Relaxed structures from a DFT study of Hf on Re's site at the I2 stacking fault on (0001) in Re (P63/mmc)

They can include metastable forms and reference structures, such as a clean host or a free molecule. Learned potentials proposed many of the starting structures, and made any amorphous part.

A guest at one site (HfRe143), relaxed in r2SCAN:
144
Lattice="8.2762 -4.7783 0 0 9.5565 0 -1.3794 -0.7964 26.7764" pbc="T T T"
Re 6.895 -3.983 2.215
Re 2.756 -1.593 2.217
Re 5.515 -1.595 2.222
Re 1.377 0.795 2.237
Re 4.134 0.795 2.215
Re 6.894 0.795 2.213
Re -0.002 3.183 2.217
Re 2.755 3.183 2.215
Re 5.515 3.184 2.225
Re 1.376 5.574 2.222
Re 4.135 5.573 2.213
Re -0.002 7.963 2.215
Re 4.138 -2.388 4.44
Re 6.899 -2.389 4.434
Re -0.002 -0.001 4.443
Re 2.762 -0.001 4.444
Re 5.518 0.001 4.438
Re 1.38 2.393 4.444
Re 4.139 2.389 4.434
Re 6.899 2.39 4.44
Re 0.001 4.778 4.44
Re 2.76 4.778 4.438
Re 5.519 4.78 4.44
Re 1.381 7.169 4.434
Re 6.889 -3.981 6.692
Re 2.758 -1.601 6.692
Re 5.516 -1.597 6.661
Re 1.378 0.796 6.67
Re 4.142 0.796 6.692
Re 6.893 0.795 6.654
Re -0.008 3.189 6.692
Re 2.761 3.189 6.692
Re 5.514 3.184 6.66
Re 1.375 5.575 6.661
Re 4.135 5.572 6.654
Re -0.004 7.956 6.692
Re -0.023 -0.013 8.825
Re 2.783 -0.012 8.825
Re 1.381 2.417 8.825
Re 4.176 -2.395 8.891
Re 6.935 -2.409 8.924
Re 5.545 -0.026 8.89
Re 4.103 2.369 8.921
Re 6.862 2.382 8.89
Re 0.014 4.814 8.891
Re 2.75 4.815 8.89
Re 5.494 4.752 8.89
Re 1.381 7.21 8.924
Re 6.793 -3.97 11.141
Re 2.797 -1.686 11.141
Re 4.239 0.809 11.14
Re -0.062 3.265 11.141
Re 2.82 3.267 11.14
Re -0.042 7.868 11.141
Re 5.512 -1.591 11.164
Hf 1.378 0.796 11.227
Re 6.897 0.794 11.154
Re 5.52 3.187 11.164
Re 1.379 5.569 11.164
Re 4.136 5.576 11.154
Re 4.068 -0.755 13.332
Re 1.38 3.901 13.332
Re 6.97 4.024 13.33
Re 5.474 -3.154 13.396
Re 6.85 -0.776 13.397
Re 5.561 1.624 13.397
Re 4.187 4.004 13.397
Re 0.005 6.318 13.396
Re 2.753 6.32 13.397
Re 1.38 -0.881 13.51
Re -0.073 1.636 13.51
Re 2.833 1.635 13.511
Re 4.133 -2.383 15.624
Re 6.888 -2.387 15.636
Re 5.506 -0.002 15.625
Re 4.143 2.392 15.636
Re 6.898 2.396 15.627
Re 0.003 4.77 15.624
Re 2.752 4.769 15.625
Re 5.524 4.776 15.627
Re 1.377 7.159 15.636
Re -0.001 0 15.654
Re 2.754 0 15.655
Re 1.377 2.385 15.655
Re 5.517 -3.187 17.858
Re 1.382 -0.799 17.868
Re 4.148 -0.799 17.879
Re 6.902 -0.79 17.858
Re -0.001 1.596 17.868
Re 2.765 1.597 17.87
Re 5.522 1.591 17.86
Re 1.382 3.992 17.879
Re 4.139 3.987 17.86
Re 6.892 3.979 17.879
Re -0.002 6.371 17.858
Re 2.766 6.372 17.858
Re 4.135 -2.39 20.083
Re 6.892 -2.388 20.085
Re 0.001 0 20.086
Re 2.757 0.001 20.08
Re 5.516 0.001 20.081
Re 1.379 2.387 20.08
Re 4.143 2.392 20.089
Re 6.898 2.388 20.081
Re -0.003 4.776 20.083
Re 2.759 4.776 20.081
Re 5.517 4.78 20.081
Re 1.378 7.162 20.085
Re 5.52 -3.184 22.317
Re 1.383 -0.796 22.319
Re 4.141 -0.794 22.313
Re 6.899 -0.796 22.318
Re 0.002 1.596 22.319
Re 2.762 1.595 22.318
Re 5.521 1.594 22.319
Re 1.383 3.984 22.313
Re 4.141 3.985 22.319
Re 6.899 3.983 22.313
Re 0.003 6.372 22.317
Re 2.761 6.373 22.318
Re 4.135 -2.39 24.535
Re 6.895 -2.392 24.539
Re -0.001 -0.001 24.535
Re 2.756 -0.001 24.543
Re 5.515 -0.002 24.539
Re 1.378 2.387 24.543
Re 4.137 2.388 24.533
Re 6.895 2.388 24.543
Re -0.003 4.776 24.535
Re 2.756 4.777 24.539
Re 5.516 4.778 24.543
Re 1.376 7.167 24.539
Re 2.761 -3.182 26.767
Re 5.518 -3.183 26.77
Re -1.375 -0.794 26.762
Re 1.381 -0.794 26.761
Re 4.141 -0.795 26.768
Re 0.003 1.593 26.761
Re 2.762 1.595 26.769
Re 5.52 1.594 26.767
Re -1.375 3.983 26.767
Re 1.382 3.983 26.768
Re 4.141 3.983 26.767
Re 0.003 6.371 26.77

A guest at one site (HfRe143), relaxed in r2SCAN:
144
Lattice="8.2762 -4.7783 0 0 9.5565 0 -1.3794 -0.7964 26.7764" pbc="T T T"
Re 0.003 0.002 0.011
Re 6.889 -3.982 2.211
Re 2.754 -1.594 2.198
Re 5.514 -1.595 2.21
Re 1.381 0.798 2.21
Re 4.136 0.795 2.211
Re 6.893 0.794 2.211
Re -0.004 3.182 2.198
Re 2.756 3.185 2.211
Re 5.515 3.184 2.198
Re 1.376 5.572 2.21
Re 4.134 5.573 2.211
Re -0.004 7.957 2.211
Re 4.134 -2.384 4.436
Re 0.001 0 4.407
Re 5.519 0.001 4.437
Re 4.144 2.393 4.437
Re 0.002 4.772 4.436
Re 2.76 4.779 4.437
Re 6.898 -2.384 4.457
Re 2.763 -0.002 4.458
Re 1.38 2.394 4.458
Re 6.894 2.388 4.458
Re 5.515 4.777 4.458
Re 1.385 7.166 4.457
Re 6.875 -3.972 6.59
Re 1.399 0.808 6.589
Re -0.002 7.94 6.59
Re 2.734 -1.581 6.713
Re 5.492 -1.592 6.666
Re 4.151 0.813 6.664
Re 6.902 0.773 6.664
Re -0.002 3.158 6.713
Re 2.78 3.189 6.664
Re 5.537 3.197 6.71
Re 1.367 5.552 6.666
Re 4.121 5.591 6.664
Re 4.142 -2.388 8.915
Re 6.857 -2.334 8.902
Re 2.832 0.011 8.902
Re 5.522 0.002 8.909
Re 6.875 2.328 8.9
Re 1.426 2.447 8.902
Re 4.14 2.39 8.915
Re 0.003 4.781 8.915
Re 2.763 4.781 8.909
Re 5.454 4.79 8.9
Re 1.407 7.106 8.902
Hf 0.006 0.004 8.991
Re 2.695 -1.555 11.112
Re 0.001 3.111 11.112
Re 5.581 3.222 11.111
Re 5.479 -1.583 11.163
Re 4.169 0.824 11.164
Re 6.905 0.757 11.164
Re 2.798 3.198 11.164
Re 1.369 5.537 11.163
Re 4.108 5.601 11.164
Re 6.83 -3.943 11.283
Re 1.448 0.836 11.284
Re 0 7.887 11.283
Re 5.503 -3.178 13.4
Re 1.385 -0.799 13.431
Re 4.129 -0.795 13.374
Re 6.904 -0.806 13.372
Re 0.001 1.599 13.431
Re 2.775 1.602 13.399
Re 5.524 1.602 13.375
Re 1.376 3.974 13.374
Re 4.149 3.983 13.375
Re 6.892 3.979 13.426
Re 0 6.354 13.4
Re 2.754 6.382 13.372
Re 4.133 -2.389 15.645
Re 6.891 -2.386 15.643
Re 2.761 0 15.642
Re 5.516 -0.001 15.633
Re 1.38 2.391 15.642
Re 4.138 2.389 15.645
Re 6.893 2.384 15.641
Re -0.002 4.774 15.645
Re 2.757 4.777 15.633
Re 5.511 4.778 15.641
Re 1.38 7.161 15.643
Re -0.003 -0.002 15.652
Re 5.521 -3.185 17.85
Re 1.383 -0.796 17.856
Re 4.144 -0.796 17.85
Re 6.899 -0.792 17.856
Re 0.002 1.596 17.856
Re 2.759 1.593 17.858
Re 5.517 1.592 17.85
Re 1.382 3.987 17.85
Re 4.138 3.981 17.85
Re 6.898 3.982 17.865
Re 0.002 6.374 17.85
Re 2.763 6.371 17.856
Re 4.136 -2.39 20.084
Re 6.895 -2.391 20.083
Re -0.001 -0.001 20.081
Re 2.757 -0.002 20.086
Re 5.514 -0.001 20.086
Re 1.377 2.389 20.086
Re 4.138 2.389 20.082
Re 6.895 2.386 20.085
Re -0.001 4.777 20.084
Re 2.757 4.776 20.086
Re 5.514 4.778 20.085
Re 1.377 7.167 20.083
Re 5.521 -3.185 22.314
Re 1.382 -0.795 22.315
Re 4.141 -0.796 22.311
Re 6.9 -0.795 22.302
Re 0.002 1.594 22.315
Re 2.76 1.593 22.304
Re 5.518 1.594 22.315
Re 1.381 3.984 22.311
Re 4.14 3.982 22.315
Re 6.899 3.983 22.301
Re 0.002 6.374 22.314
Re 2.762 6.373 22.302
Re 4.135 -2.392 24.536
Re 6.894 -2.388 24.538
Re -0.005 -0.003 24.529
Re 2.756 -0.001 24.533
Re 5.515 -0.002 24.534
Re 1.377 2.387 24.533
Re 4.132 2.386 24.54
Re 6.893 2.389 24.528
Re -0.004 4.777 24.536
Re 2.755 4.777 24.534
Re 5.515 4.775 24.528
Re 1.379 7.165 24.538
Re 2.762 -3.185 26.772
Re 5.52 -3.184 26.759
Re 1.382 -0.796 26.76
Re 4.14 -0.795 26.761
Re 0.002 1.595 26.76
Re 2.76 1.593 26.773
Re 5.519 1.595 26.759
Re -1.377 3.985 26.772
Re 1.382 3.983 26.761
Re 4.141 3.983 26.759
Re 0.003 6.373 26.759

A guest at one site (HfRe143), relaxed in r2SCAN:
144
Lattice="8.2762 -4.7783 0 0 9.5565 0 -1.3794 -0.7964 26.7764" pbc="T T T"
Re 6.886 -3.981 2.218
Re 2.757 -1.602 2.218
Re 5.52 -1.598 2.217
Re 1.376 0.795 2.191
Re 4.143 0.797 2.218
Re 6.894 0.794 2.204
Re -0.009 3.189 2.218
Re 2.762 3.189 2.218
Re 5.51 3.181 2.218
Re 1.376 5.579 2.217
Re 4.135 5.574 2.204
Re -0.005 7.954 2.218
Re -0.034 -0.02 4.334
Re 2.794 -0.018 4.336
Re 1.382 2.429 4.336
Re 4.167 -2.396 4.44
Re 5.541 -0.019 4.44
Re 6.869 2.381 4.439
Re 0.008 4.807 4.44
Re 2.754 4.808 4.44
Re 5.497 4.758 4.439
Re 6.933 -2.409 4.493
Re 4.107 2.371 4.49
Re 1.38 7.209 4.493
Hf 1.371 0.792 6.642
Re 6.822 -3.995 6.694
Re 2.801 -1.647 6.695
Re 5.521 -1.598 6.693
Re 4.202 0.783 6.694
Re 6.894 0.794 6.692
Re -0.026 3.249 6.695
Re 2.779 3.247 6.694
Re 5.509 3.181 6.693
Re 1.377 5.581 6.693
Re 4.134 5.573 6.692
Re -0.048 7.906 6.694
Re 4.159 -2.389 8.925
Re 6.928 -2.405 8.891
Re 5.531 -0.013 8.925
Re 4.112 2.374 8.892
Re 6.88 2.388 8.926
Re 0.011 4.796 8.925
Re 2.754 4.797 8.925
Re 5.508 4.764 8.926
Re 1.381 7.203 8.891
Re -0.014 -0.008 9.01
Re 2.777 -0.007 9.01
Re 1.383 2.408 9.01
Re 6.892 -3.982 11.167
Re 2.76 -1.596 11.166
Re 5.526 -1.598 11.169
Re 1.38 0.797 11.214
Re 4.143 0.796 11.167
Re 6.897 0.796 11.176
Re -0.002 3.189 11.166
Re 2.761 3.19 11.167
Re 5.509 3.181 11.167
Re 1.379 5.585 11.169
Re 4.138 5.575 11.176
Re -0.003 7.96 11.167
Re 5.515 -3.184 13.395
Re 1.38 -0.801 13.397
Re 4.14 -0.797 13.388
Re 6.895 -0.793 13.394
Re -0.003 1.596 13.397
Re 2.765 1.596 13.399
Re 5.522 1.594 13.394
Re 1.38 3.984 13.388
Re 4.141 3.985 13.394
Re 6.897 3.982 13.386
Re 0 6.368 13.395
Re 2.761 6.368 13.394
Re 4.135 -2.39 15.635
Re 6.893 -2.389 15.64
Re -0.003 -0.002 15.636
Re 2.757 -0.001 15.635
Re 5.515 -0.001 15.634
Re 1.378 2.388 15.635
Re 4.139 2.39 15.641
Re 6.896 2.388 15.635
Re -0.002 4.776 15.635
Re 2.757 4.777 15.634
Re 5.516 4.778 15.635
Re 1.378 7.164 15.64
Re 5.519 -3.184 17.846
Re 6.899 -0.795 17.849
Re 2.761 1.594 17.848
Re 5.521 1.594 17.849
Re 4.141 3.984 17.849
Re 0.002 6.372 17.846
Re 2.761 6.372 17.849
Re 1.382 -0.795 17.851
Re 4.14 -0.795 17.851
Re 0.002 1.594 17.851
Re 1.382 3.983 17.851
Re 6.899 3.983 17.852
Re 4.137 -2.391 20.081
Re 6.896 -2.391 20.083
Re -0.001 -0.001 20.081
Re 2.758 -0.001 20.083
Re 5.517 -0.001 20.08
Re 1.378 2.389 20.083
Re 4.137 2.389 20.081
Re 6.896 2.388 20.083
Re -0.002 4.778 20.081
Re 2.757 4.778 20.08
Re 5.516 4.778 20.083
Re 1.377 7.167 20.083
Re 5.519 -3.184 22.308
Re 1.382 -0.794 22.295
Re 4.141 -0.794 22.3
Re 6.9 -0.796 22.301
Re 0.003 1.594 22.295
Re 2.763 1.595 22.305
Re 5.52 1.594 22.301
Re 1.383 3.984 22.3
Re 4.141 3.984 22.301
Re 6.9 3.984 22.294
Re 0.002 6.371 22.308
Re 2.761 6.373 22.301
Re 4.133 -2.389 24.534
Re 6.894 -2.391 24.536
Re -0.003 -0.002 24.545
Re 2.756 0 24.534
Re 5.515 -0.002 24.533
Re 1.378 2.387 24.534
Re 4.138 2.389 24.535
Re 6.895 2.388 24.535
Re -0.003 4.774 24.534
Re 2.755 4.777 24.533
Re 5.515 4.777 24.535
Re 1.376 7.166 24.536
Re 5.52 -3.184 26.74
Re 2.761 1.594 26.742
Re 0.003 6.373 26.74
Re 2.765 -3.185 26.755
Re 1.386 -0.796 26.758
Re 4.143 -0.798 26.753
Re 0.003 1.598 26.758
Re 5.516 1.594 26.753
Re -1.376 3.987 26.755
Re 1.381 3.987 26.753
Re 4.139 3.98 26.753
Re 6.896 3.982 26.758

A guest at one site (HfRe143), relaxed in r2SCAN:
144
Lattice="8.2762 -4.7783 0 0 9.5565 0 -1.3794 -0.7964 26.7764" pbc="T T T"
Re 6.934 -2.408 0.031
Re 4.113 2.375 0.022
Re 1.382 7.209 0.031
Re 6.821 -3.999 2.229
Re 2.801 -1.645 2.229
Re 5.52 -1.597 2.225
Hf 1.366 0.789 2.213
Re 4.198 0.78 2.229
Re 6.894 0.793 2.229
Re -0.024 3.249 2.229
Re 2.775 3.245 2.229
Re 5.506 3.179 2.226
Re 1.377 5.579 2.225
Re 4.134 5.573 2.229
Re -0.052 7.906 2.229
Re 6.928 -2.407 4.426
Re 4.112 2.374 4.431
Re 1.379 7.204 4.426
Re 4.164 -2.393 4.474
Re 5.536 -0.02 4.473
Re 6.871 2.383 4.474
Re 0.009 4.803 4.474
Re 2.751 4.804 4.473
Re 5.499 4.759 4.474
Re -0.027 -0.016 4.569
Re 2.785 -0.011 4.565
Re 1.383 2.417 4.565
Re 6.889 -3.982 6.695
Re 2.757 -1.6 6.694
Re 5.521 -1.597 6.706
Re 1.377 0.795 6.732
Re 4.141 0.796 6.694
Re 6.895 0.795 6.712
Re -0.007 3.188 6.694
Re 2.759 3.188 6.694
Re 5.508 3.18 6.705
Re 1.377 5.58 6.706
Re 4.136 5.574 6.712
Re -0.004 7.957 6.695
Re 4.143 -2.388 8.923
Re 6.902 -2.389 8.934
Re -0.003 -0.002 8.924
Re 2.765 -0.001 8.926
Re 5.521 -0.001 8.924
Re 1.381 2.395 8.926
Re 4.139 2.389 8.934
Re 6.896 2.39 8.924
Re 0.004 4.782 8.923
Re 2.759 4.782 8.924
Re 5.518 4.777 8.924
Re 1.382 7.172 8.934
Re 6.896 -3.983 11.166
Re 2.759 -1.593 11.168
Re 5.516 -1.592 11.162
Re 1.379 0.796 11.153
Re 4.138 0.797 11.166
Re 6.897 0.796 11.167
Re 0 3.186 11.168
Re 2.759 3.186 11.166
Re 5.518 3.186 11.162
Re 1.38 5.573 11.162
Re 4.138 5.575 11.167
Re -0.001 7.963 11.166
Re 5.518 -3.185 13.38
Re 1.38 -0.795 13.384
Re 4.139 -0.796 13.383
Re 6.897 -0.797 13.383
Re 0.002 1.593 13.384
Re 2.76 1.594 13.382
Re 5.518 1.593 13.382
Re 1.38 3.983 13.383
Re 4.139 3.983 13.382
Re 6.897 3.982 13.383
Re 0.001 6.371 13.38
Re 2.758 6.372 13.383
Re 4.137 -2.39 15.627
Re 6.896 -2.391 15.627
Re -0.001 -0.001 15.628
Re 2.757 -0.001 15.629
Re 5.517 0 15.626
Re 1.377 2.388 15.629
Re 4.136 2.388 15.627
Re 6.896 2.388 15.629
Re -0.002 4.778 15.627
Re 2.758 4.778 15.626
Re 5.516 4.778 15.629
Re 1.377 7.167 15.627
Re 5.519 -3.184 17.845
Re 1.382 -0.794 17.833
Re 4.141 -0.795 17.838
Re 6.899 -0.796 17.837
Re 0.004 1.594 17.833
Re 2.763 1.595 17.843
Re 5.521 1.593 17.838
Re 1.382 3.984 17.838
Re 4.14 3.984 17.838
Re 6.9 3.984 17.832
Re 0.003 6.372 17.845
Re 2.761 6.373 17.837
Re 4.134 -2.389 20.072
Re 6.895 -2.39 20.074
Re -0.001 -0.001 20.084
Re 2.758 0 20.073
Re 5.517 -0.001 20.072
Re 1.379 2.388 20.073
Re 4.139 2.39 20.073
Re 6.896 2.389 20.073
Re -0.001 4.775 20.072
Re 2.758 4.778 20.072
Re 5.517 4.778 20.073
Re 1.378 7.167 20.074
Re 5.521 -3.183 22.277
Re 1.386 -0.796 22.295
Re 4.143 -0.797 22.292
Re 6.901 -0.792 22.295
Re 0.004 1.598 22.295
Re 2.763 1.595 22.28
Re 5.518 1.594 22.292
Re 1.381 3.986 22.292
Re 4.14 3.982 22.292
Re 6.896 3.982 22.297
Re 0.004 6.373 22.277
Re 2.764 6.373 22.295
Re 4.141 -2.393 24.531
Re 6.889 -2.388 24.533
Re -0.001 -0.001 24.505
Re 2.763 0.001 24.534
Re 5.516 -0.002 24.519
Re 1.382 2.392 24.534
Re 4.131 2.385 24.531
Re 6.893 2.381 24.533
Re -0.002 4.783 24.531
Re 2.757 4.778 24.519
Re 5.508 4.78 24.533
Re 1.377 7.159 24.533
Re 1.413 -0.808 26.657
Re 0.007 1.628 26.657
Re 6.866 3.964 26.652
Re 2.787 -3.19 26.752
Re 4.162 -0.815 26.754
Re 5.493 1.585 26.752
Re -1.369 4.009 26.752
Re 1.375 4.012 26.754
Re 4.119 3.965 26.752

A guest at one site (HfRe143), relaxed in r2SCAN:
144
Lattice="8.2762 -4.7783 0 0 9.5565 0 -1.3794 -0.7964 26.7764" pbc="T T T"
Hf 0.015 0.009 0.004
Re 2.722 -1.575 2.189
Re 5.489 -1.588 2.245
Re 4.157 0.813 2.245
Re 6.902 0.767 2.243
Re -0.003 3.145 2.189
Re 2.782 3.193 2.245
Re 5.541 3.199 2.199
Re 1.369 5.548 2.245
Re 4.115 5.593 2.243
Re 6.863 -3.97 2.339
Re 1.41 0.814 2.346
Re -0.007 7.929 2.339
Re 4.133 -2.386 4.465
Re 6.898 -2.382 4.464
Re 0 0 4.49
Re 2.766 -0.002 4.464
Re 5.518 0 4.478
Re 1.381 2.397 4.464
Re 4.144 2.393 4.466
Re 6.893 2.385 4.463
Re 0 4.773 4.465
Re 2.759 4.779 4.478
Re 5.512 4.777 4.463
Re 1.386 7.165 4.464
Re 6.891 -3.982 6.702
Re 2.756 -1.596 6.722
Re 5.512 -1.594 6.703
Re 1.38 0.796 6.7
Re 4.136 0.797 6.706
Re 6.896 0.793 6.705
Re -0.004 3.185 6.722
Re 2.758 3.184 6.706
Re 5.513 3.183 6.718
Re 1.375 5.571 6.703
Re 4.134 5.575 6.705
Re -0.003 7.959 6.702
Re 4.142 -2.389 8.918
Re 6.899 -2.387 8.915
Re 0.001 0.001 8.905
Re 2.76 0 8.915
Re 5.519 0.001 8.918
Re 1.38 2.39 8.915
Re 4.138 2.389 8.917
Re 6.897 2.39 8.915
Re 0.002 4.781 8.918
Re 2.76 4.779 8.918
Re 5.519 4.778 8.915
Re 1.382 7.168 8.915
Re 6.897 -3.983 11.167
Re 2.759 -1.593 11.158
Re 5.518 -1.595 11.166
Re 1.379 0.796 11.169
Re 4.137 0.794 11.164
Re 6.896 0.797 11.165
Re 0 3.186 11.158
Re 2.756 3.186 11.164
Re 5.514 3.184 11.159
Re 1.378 5.576 11.166
Re 4.138 5.574 11.165
Re -0.001 7.965 11.167
Re 5.519 -3.188 13.381
Re 1.379 -0.795 13.38
Re 4.138 -0.797 13.378
Re 6.898 -0.797 13.377
Re 0.001 1.592 13.38
Re 2.759 1.593 13.379
Re 5.518 1.594 13.38
Re 1.379 3.983 13.378
Re 4.139 3.982 13.38
Re 6.896 3.982 13.375
Re -0.001 6.374 13.381
Re 2.759 6.372 13.377
Re 4.137 -2.391 15.62
Re 6.895 -2.389 15.624
Re -0.003 -0.002 15.614
Re 2.756 -0.002 15.62
Re 5.515 -0.001 15.62
Re 1.376 2.388 15.62
Re 4.134 2.387 15.623
Re 6.894 2.389 15.615
Re -0.002 4.778 15.62
Re 2.757 4.777 15.62
Re 5.516 4.776 15.615
Re 1.378 7.166 15.624
Re 5.521 -3.184 17.837
Re 1.382 -0.796 17.838
Re 4.141 -0.795 17.836
Re 6.899 -0.792 17.839
Re 0.002 1.595 17.838
Re 2.759 1.593 17.839
Re 5.519 1.595 17.838
Re 1.382 3.984 17.836
Re 4.14 3.982 17.838
Re 0.004 6.373 17.837
Re 2.764 6.371 17.839
Re 6.9 3.984 17.854
Re 4.134 -2.39 20.065
Re 6.895 -2.392 20.051
Re 0.003 0.002 20.067
Re 2.759 0.001 20.064
Re 5.517 -0.004 20.063
Re 1.38 2.389 20.064
Re 4.137 2.388 20.053
Re 6.895 2.384 20.065
Re -0.003 4.775 20.065
Re 2.756 4.78 20.063
Re 5.512 4.779 20.065
Re 1.376 7.167 20.051
Re 5.521 -3.178 22.303
Re 1.388 -0.797 22.302
Re 4.14 -0.795 22.287
Re 6.899 -0.801 22.294
Re 0.003 1.6 22.302
Re 2.767 1.597 22.294
Re 5.516 1.591 22.303
Re 1.381 3.983 22.287
Re 4.136 3.982 22.303
Re 6.899 3.983 22.268
Re 0.008 6.37 22.303
Re 2.756 6.375 22.294
Re 0.028 0.016 24.426
Re 6.891 2.358 24.431
Re 5.487 4.788 24.431
Re 4.11 -2.385 24.521
Re 2.777 0.018 24.522
Re 5.524 -0.028 24.524
Re 1.404 2.396 24.522
Re -0.011 4.752 24.521
Re 2.737 4.798 24.524
Re 6.895 -2.428 24.574
Re 4.162 2.403 24.566
Re 1.345 7.185 24.574
Re 2.757 -3.183 26.772
Re 5.475 -3.133 26.768
Re 1.455 -0.78 26.769
Re 4.142 -0.795 26.769
Re 5.502 1.535 26.768
Re 0.052 1.65 26.769
Re 2.77 1.6 26.772
Re -1.378 3.979 26.772
Re 1.382 3.984 26.769
Re 4.08 3.998 26.768
Re 0.024 6.308 26.768
